Relaxed crystal structures

NaTbHf2O6 (Imm2), relaxed in r2SCAN:
{"group": "Imm2", "cell": {"a": 5.737, "b": 7.942, "c": 5.607}, "sites": [["Na", "2a", 0, 0, 0], ["Tb", "2b", 0, 0.5, 0.0486], ["Hf", "4d", 0, 0.2472, 0.5185], ["O", "2a", 0, 0, 0.415], ["O", "2b", 0, 0.5, 0.6494], ["O", "8e", 0.2353, 0.3144, 0.2506]]}

Hf2ON2 (P-3m1), relaxed in r2SCAN:
{"group": "P-3m1", "cell": {"a": 3.499, "c": 5.57}, "sites": [["Hf", "2d", "1/3", "2/3", 0.264], ["N", "2d", "1/3", "2/3", 0.6536], ["O", "1a", 0, 0, 0]]}

HfO2 (Pmn21), relaxed in r2SCAN:
{"group": "Pmn2_1", "cell": {"a": 3.41, "b": 5.143, "c": 3.795}, "sites": [["Hf", "2a", 0, 0.2627, 0], ["O", "2a", 0, 0.9314, 0.34], ["O", "2a", 0, 0.4459, 0.4934]]}

HfO2 (Pnma), relaxed in r2SCAN:
{"group": "Pnma", "cell": {"a": 10.237, "b": 3.415, "c": 3.807}, "sites": [["Hf", "4c", 0.1184, 0.25, 0.2492], ["O", "4c", 0.2848, 0.25, 0.582], ["O", "4c", 0.026, 0.25, 0.7397]]}
